Relaxed surfaces of CuCd2InSe4 (Cm)

Miller indices refer to the conventional cell with roughly a = 15.8 Å, b = 4.3 Å, c = 7.4 Å, beta = 117.8°. A slab's termination, or an adsorbate's site, needn't be the most stable one. Unless it was free, the lattice is the bulk crystal's, which may come from another functional.

A (001) slab (4 Cd, 2 Cu, 2 In and 8 Se atoms), relaxed in r2SCAN+rVV10 with the first 6 atoms held:
16
Lattice="4.1941 0 0 2.0971 7.7992 0 0 0 26.4775" pbc="T T F"
Se 4.194 1.598 11.854
Se 4.194 5.472 12.423
Cd 2.097 6.927 12.872
Cu 4.194 3.353 13.606
Se 2.097 3.131 14.798
Se 2.097 7.302 15.505
Cu 4.194 0.016 7.984
Se 4.194 7.465 8.605
Se 2.097 3.825 8.777
Cd 4.194 5.006 9.872
In 2.097 1.733 10.248
Cd 2.097 0.936 16.322
In 2.097 4.954 16.615
Se 4.194 5.002 18.211
Cd 4.194 2.473 18.751
Se 2.097 1.019 18.945

A (001) slab (8 Cd, 4 Cu, 4 In and 16 Se atoms), relaxed in r2SCAN+rVV10 with the first 12 atoms held:
32
Lattice="8.0762 0 0 -2.1781 8.1005 0 0 0 27.2113" pbc="T T F"
Se 1.543 0.415 11.854
Se 0.454 4.465 11.854
Se 5.284 1.421 12.423
Se 4.195 5.471 12.423
Cd 6.145 3.824 12.872
Cd 5.056 7.874 12.872
Cu 3.238 0.871 13.606
Cu 2.149 4.921 13.606
Se 2.479 2.838 14.798
Se 1.39 6.888 14.798
Se 6.507 3.921 15.505
Se 5.418 7.971 15.505
Se 7.234 2.107 8.525
Se 6.223 5.862 8.524
Cu 5.622 8.03 8.594
Se 3.185 3.025 8.864
Se 2.111 7.083 8.876
Cd 5.012 1.357 9.757
Cd 3.925 5.387 9.762
In 1.082 2.459 10.165
In -0.007 6.516 10.162
Cd 0.356 2.267 16.242
Cd -0.714 6.322 16.301
In 4.276 3.234 16.531
In 3.123 7.479 16.541
Se 3.547 5.304 18.104
Se 4.87 1.332 18.286
Cd 2.407 0.854 18.652
Cu 5.613 5.844 18.779
Cd 1.205 4.443 18.868
Se 0.249 2.128 18.961
Se -0.361 6.454 19.155

A (11-1) slab (6 Cd, 3 Cu, 3 In and 12 Se atoms), relaxed in r2SCAN+rVV10 with the first 8 atoms held:
24
Lattice="8.0762 0 0 -3.7343 7.1586 0 0 0 22.9774" pbc="T T F"
Cd 5.184 1.931 10.849
Se -2.961 6.926 10.82
Se 2.799 3.128 10.972
Cd -0.846 5.366 10.957
Se -0.942 3.064 12.126
In 3.354 5.49 12.059
Se 1.088 6.773 12.104
Cu 1.104 1.76 12.157
Se 1.552 1.467 7.2
Se 3.831 5.241 7.194
Cd 3.754 0.409 7.824
Cd 5.8 3.783 7.795
Se 6.068 1.316 8.422
In 2.201 3.652 8.418
Se -0.054 5.021 8.41
Cu 0.134 0.007 8.501
Se 2.131 1.748 14.373
Cd -1.57 3.804 14.593
Se 4.012 5.039 14.557
Cd 4.224 0.028 14.729
In -0.003 0.479 14.902
Cu 1.879 3.999 15.066
Se 6.045 1.531 15.935
Se 0.094 5.06 16.091

A (20-1) slab (8 Cd, 4 Cu, 4 In and 16 Se atoms), relaxed in r2SCAN+rVV10 with the first 12 atoms held:
32
Lattice="8.074 0 0 -2.1787 8.1003 0 0 0 27.215" pbc="T T F"
Se 0.389 0.105 11.646
Se -0.7 4.155 11.646
Se 3.323 3.065 11.996
Se 2.234 7.115 11.996
Cd 4.059 1.092 13.608
Cd 2.97 5.142 13.608
Cu 6.946 4.04 14.086
Cu 5.856 8.09 14.086
Se 6.421 1.727 14.581
Se 5.331 5.777 14.581
Se 2.063 0.555 15.157
Se 0.974 4.605 15.157
Cd 6.386 5.941 7.98
Se 1.451 2.378 8.154
Se 0.65 6.765 8.239
Cu 1.644 4.668 8.26
Se 5.855 1.562 8.441
Cu 3.601 1.674 8.396
Se 4.074 5.426 8.677
Cd 5.192 3.429 10.129
Cd 4.041 7.716 10.101
In 1.132 2.474 10.686
In 0.047 6.529 10.807
Cd 1.854 2.693 16.659
Cd 0.855 6.721 16.665
In 5.897 1.672 17.096
In 4.872 5.553 17.096
Se 4.052 3.257 18.047
Se 3.134 7.351 18.004
Se -0.111 2.499 18.542
Se -0.979 5.892 18.525
Cd 0.491 0.13 18.712

A (31-3) slab (10 Cd, 5 Cu, 5 In and 20 Se atoms), relaxed in r2SCAN+rVV10 with the first 8 atoms held:
40
Lattice="10.0203 0 0 0.5012 10.006 0 0 0 23.0158" pbc="T T F"
Se 1.501 0.349 11.376
Cd 8.567 3.413 11.426
In 7.97 7.551 11.427
Se 0.996 4.252 11.542
Se 6.144 9.406 11.504
Cu 2.645 2.473 11.597
Se 6.644 5.255 11.64
Cd 3.707 8.364 11.614
Se 6.385 9.393 6.968
Se 1.304 0.046 7.196
Se 0.969 4.398 7.213
Se 6.648 5.48 7.238
Cd 4.034 8.811 7.642
Cd 8.508 3.836 7.778
Cu 7.512 7.586 7.975
In 1.945 2.268 8.199
Cd 6.031 0.704 9.17
Cu 0.206 0.163 9.332
Se 9.427 7.954 9.345
Se 8.414 1.8 9.366
In 5.298 5.045 9.362
Se 3.469 6.899 9.388
Cd 1.009 5.859 9.452
Se 4.109 2.646 9.594
Se 4.314 2.905 13.345
In 0.497 9.93 13.45
Se 8.309 1.902 13.612
Cd 1.123 5.905 13.612
Se 3.593 6.757 13.647
Cu 5.385 5.097 13.736
Cd 5.887 0.799 13.822
Se 9.142 7.7 13.787
In 2.289 2.53 14.776
Cd 4.066 8.716 15.244
Cd 8.6 3.964 15.292
Cu 7.134 7.46 15.29
Se 1.425 0.258 15.635
Se 6.542 5.292 15.769
Se 1.059 4.454 15.87
Se 6.326 9.509 16.045

A (110) slab (6 Cd, 3 Cu, 3 In and 12 Se atoms), relaxed in r2SCAN+rVV10 with the first 8 atoms held:
24
Lattice="7.2462 0 0 -3.6255 7.2167 0 0 0 25.7145" pbc="T T F"
Cu 3.648 6.028 11.203
Se 1.282 6.736 11.418
Cd 4.66 2.065 12.191
Se -0.081 2.919 12.45
In -0.172 5.409 13.207
Se -2.646 6.137 13.428
Cd 1.254 1.425 14.189
Se 3.585 2.488 14.511
Se 4.809 0.734 7.231
Se 0.147 4.169 8.079
Cu 6.742 0.359 8.317
Cd 5.172 2.934 8.561
In 0.004 6.548 9.073
Se 1.251 0.219 9.715
Cd 1.23 2.856 10.091
Se 3.649 3.751 10.455
Cu 3.669 4.803 15.175
Se 1.38 5.65 15.253
Cd 4.792 0.992 16.321
Se 0.011 2.077 16.624
In -0.277 4.819 17.123
Se 4.414 4.868 17.425
Cd 1.367 0.193 17.743
Se 0.211 7.073 18.529

A (10-1) slab (6 Cd, 3 Cu, 3 In and 12 Se atoms), relaxed in r2SCAN+rVV10 with the first 8 atoms held:
24
Lattice="4.1941 0 0 0 13.8106 0 0 0 23.0795" pbc="T T F"
In 2.097 13.791 10.813
Se 2.097 2.583 10.903
Se 2.097 9.301 10.946
Cu 2.097 6.875 11.009
Se 0 6.125 11.962
Cd 0 10.381 12.02
Cd 0 3.507 12.237
Se 0 13.041 12.266
Se 0 2.507 6.856
Se 0 9.481 7.238
Cu 0 0.422 7.875
Cd 2.097 2.973 8.222
Se 2.097 13.114 8.326
In 0 7.317 8.49
Cd 2.097 10.492 8.551
Se 2.097 5.835 8.748
In 0 6.93 14.408
Se 0 2.426 14.637
Se 0 9.537 14.591
Cu 0 13.682 14.699
Cd 2.097 3.783 15.176
Cd 2.097 10.986 15.219
Se 2.097 13.384 15.759
Se 2.097 6.285 15.869

A (31-1) slab (8 Cd, 4 Cu, 4 In and 16 Se atoms), relaxed in r2SCAN+rVV10 with the first 12 atoms held:
32
Lattice="8.074 0 0 -2.1601 8.089 0 0 0 27.1507" pbc="T T F"
Se 7.1 1.946 11.504
Se 5.84 5.981 11.572
Se 2.743 3.116 12.083
Se 1.789 6.923 12.223
In 3.201 1.023 13.534
Cu 2.218 4.917 13.617
Cd 7.203 2.099 14.089
Cd 6.193 5.967 14.2
Se 0.115 4.412 14.717
Se 1.016 0.358 14.785
Se 3.832 5.582 15.296
Se 5.039 1.299 15.436
Se 3.605 7.376 8.095
Cd 4.116 1.266 8.213
Se 5.087 3.6 8.174
Cu 7.87 0.002 8.375
Cd 2.902 4.82 8.477
Se 0.454 4.463 8.867
Se 1.764 0.746 9.154
In -0.005 6.518 10.341
Cu 1.038 2.747 10.436
Cd 3.963 7.717 10.806
Cd 5.103 3.496 10.877
Cu 3.868 7.481 16.65
In 4.291 3.485 16.8
Cd 0.533 4.552 17.275
Cd 1.381 0.79 17.396
Se 2.315 3 18.36
Se 6.225 3.717 18.537
Se 0.637 6.894 18.524
Se 6.996 0.205 18.578
In 6.243 6.234 18.815
